Relaxed point defects in Pd2B (Pnnm)

Each is one defect in a periodic cell, named by the atoms that it adds and removes. Nearby atoms may have rearranged, and its site needn't be the most stable one. Unless it was free, the lattice is the bulk crystal's, which may come from another functional.

Cd in place of one Pd atom (B16CdPd31), relaxed in r2SCAN:
48
Lattice="-4.7014 -5.1473 6.2908 4.7014 -5.1473 6.2908 4.7014 5.1473 6.2908" pbc="T T T"
Pd -1.148 -1.737 3.033
B -2.181 -2.469 4.604
B 2.33 -2.559 4.713
Pd 1.134 -0.795 4.7
B 0.013 -5.143 6.291
Pd 1.197 -3.371 6.291
Pd -1.192 -1.788 6.291
Pd 3.464 -1.716 6.291
Pd 3.489 3.22 6.291
B 4.547 4.942 6.291
Pd -3.547 -5.949 7.827
Pd 3.552 -4.321 7.837
Pd 1.152 -5.969 7.857
Pd -1.145 -4.31 7.855
B 2.33 -2.559 7.869
Pd 1.134 -0.795 7.881
Pd 5.875 -0.812 7.865
Pd 3.54 0.772 7.882
B -2.181 -2.469 7.978
Pd -1.209 -6.904 9.431
B 0.008 -5.159 9.427
B 4.726 -5.11 9.41
Pd 1.204 -3.394 9.435
Pd 5.914 -3.355 9.392
Pd 3.493 -1.757 9.442
B 4.71 -0.011 9.445
Pd 5.906 1.754 9.438
Pd -1.148 -1.737 9.549
Pd 1.174 -5.959 11.007
Pd -1.161 -4.376 10.991
Pd 3.543 -4.352 10.986
B 2.36 -2.575 11.01
B 6.996 -2.629 11.014
Pd 1.154 -0.802 11.046
Pd 5.853 -0.822 11.016
Pd 3.556 0.838 11.017
Cd 1.059 -8.481 12.582
B 4.676 -5.157 12.582
B 0.005 -5.126 12.582
Pd 1.217 -3.39 12.582
Pd 5.839 -3.402 12.582
Pd 3.503 -1.756 12.582
B 6.996 -2.629 14.149
Pd 3.543 -4.352 14.177
B 2.36 -2.575 14.153
B 4.726 -5.11 15.754
Pd 5.914 -3.355 15.771
Pd 3.552 -4.321 17.327

Cd in place of one B atom (B15CdPd32), relaxed in r2SCAN:
48
Lattice="-4.7014 -5.1473 6.2908 4.7014 -5.1473 6.2908 4.7014 5.1473 6.2908" pbc="T T T"
Pd -1.192 -1.726 3.057
B 0.072 -0.008 3.133
B 2.44 -2.666 4.735
Pd 3.472 0.823 4.671
Pd 0.992 -0.977 4.902
Pd 3.305 3.321 6.208
Pd 1.277 -3.449 6.278
Pd -1.3 -1.689 6.253
Pd 3.43 -1.68 6.3
Pd -1.025 -4.075 7.74
Pd 1.064 -5.976 7.844
Pd 1.041 -0.841 7.833
Pd 5.82 -0.705 7.837
Pd 3.555 0.849 7.795
B 2.313 -2.56 7.869
Pd 3.443 -4.354 7.958
Pd -2.629 -5.774 8.89
B -0.223 -5.253 9.364
Pd 1.165 -3.447 9.411
Pd 5.772 -3.272 9.352
Pd -1.282 -1.759 9.399
Pd 3.496 -1.726 9.381
B 4.656 0.075 9.405
Pd 5.91 1.828 9.433
Pd -0.792 -7.37 9.608
Pd 1.223 -0.899 10.637
B 2.333 -7.628 10.924
Pd 1.14 -5.824 10.924
B 6.926 -2.597 10.933
Pd 3.548 -4.337 10.95
B 2.35 -2.622 10.951
Pd 5.796 -0.783 10.963
Pd 3.57 0.895 11.006
Pd 8.278 0.658 11.166
Pd 1.066 -8.228 12.443
B -0.002 -5.087 12.519
B 4.693 0.013 12.54
B 4.608 -5.114 12.597
Pd 5.791 -3.395 12.551
Pd 1.179 -3.3 12.579
Pd 3.427 -1.7 12.564
Cd 0.757 -0.469 13.068
B 2.232 -7.652 14.082
Pd 3.455 -4.331 14.12
B 7 -2.574 14.105
B 2.4 -2.491 14.216
B 4.53 -5.083 15.726
Pd 6.104 -3.582 15.685

One Pd vacancy (B16Pd31), relaxed in r2SCAN:
47
Lattice="-4.7014 -5.1473 6.2908 4.7014 -5.1473 6.2908 4.7014 5.1473 6.2908" pbc="T T T"
Pd -1.187 -1.762 3.118
B 0.01 0.01 3.126
B -2.334 -2.562 4.704
B 2.363 -2.559 4.721
Pd 1.144 -0.798 4.716
B 2.338 2.555 4.719
B -0.005 -5.135 6.291
Pd 1.206 -3.369 6.291
Pd -1.257 -1.844 6.291
Pd 3.541 -1.786 6.291
Pd 3.494 3.369 6.291
Pd -3.543 -5.925 7.833
Pd -1.169 -4.323 7.848
Pd 3.578 -4.319 7.833
Pd 1.15 -5.953 7.859
B -2.334 -2.562 7.877
B 2.363 -2.559 7.86
Pd 1.144 -0.798 7.866
Pd 5.869 -0.83 7.855
Pd 3.552 0.79 7.867
B 2.338 2.555 7.862
Pd -1.203 -6.907 9.425
B 0.008 -5.148 9.434
Pd 1.198 -3.374 9.424
Pd 5.895 -3.362 9.405
Pd 3.498 -1.759 9.447
B 4.709 -0.001 9.439
Pd 5.899 1.774 9.449
Pd -1.187 -1.762 9.464
B 0.01 0.01 9.456
Pd 1.167 -5.977 11.017
Pd -1.15 -4.357 11.006
Pd 3.534 -4.362 11.001
B 2.345 -2.575 11.013
Pd 1.159 -0.778 11.04
Pd 5.851 -0.806 11.013
Pd 3.532 0.824 11.024
B 0.012 -5.16 12.582
B 4.67 -5.167 12.582
Pd 1.193 -3.383 12.582
Pd 5.883 -3.396 12.582
Pd 3.503 -1.771 12.582
B 9.391 -0.004 12.582
Pd 3.534 -4.362 14.163
B 2.345 -2.575 14.151
Pd 5.895 -3.362 15.758
Pd 3.578 -4.319 17.33

One B vacancy (B15Pd32), relaxed in r2SCAN:
47
Lattice="-4.7014 -5.1473 6.2908 4.7014 -5.1473 6.2908 4.7014 5.1473 6.2908" pbc="T T T"
B 0.006 0.004 3.063
Pd -1.208 -1.751 3.16
B 2.37 -2.602 4.717
Pd 1.138 -0.813 4.694
B 2.397 2.608 4.74
B 0.005 -5.144 6.293
Pd 1.191 -3.364 6.293
Pd -1.222 -1.751 6.293
Pd 3.505 -1.768 6.293
B 0.005 0.002 6.293
Pd 3.501 3.448 6.293
Pd -3.543 -5.959 7.808
Pd 3.555 -4.329 7.807
B 2.397 2.607 7.846
Pd 1.161 -5.939 7.865
Pd -1.151 -4.35 7.865
B 2.37 -2.602 7.869
Pd 1.139 -0.813 7.892
Pd 5.851 -0.811 7.863
Pd 3.563 0.817 7.863
Pd -1.179 -6.927 9.444
B 0.005 -5.145 9.438
Pd 1.189 -3.362 9.444
Pd -1.208 -1.751 9.426
Pd 3.522 -1.78 9.432
B 4.707 0.002 9.438
Pd 5.891 1.785 9.432
Pd 5.92 -3.389 9.452
B 0.006 0.003 9.522
B 2.316 -7.749 11.028
Pd 1.149 -5.958 11.014
Pd -1.139 -4.33 11.014
Pd 3.573 -4.329 10.985
B 2.341 -2.54 11.008
Pd 5.863 -0.791 11.012
Pd 3.55 0.796 11.012
Pd 1.158 -0.812 11.069
Pd 8.256 0.818 11.068
Pd 1.211 -8.587 12.583
B 0.005 -5.145 12.584
Pd 1.207 -3.374 12.583
Pd 5.935 -3.392 12.584
Pd 3.521 -1.779 12.583
B 2.316 -7.749 14.139
Pd 3.573 -4.329 14.182
B 2.341 -2.539 14.159
Pd 5.92 -3.389 15.715
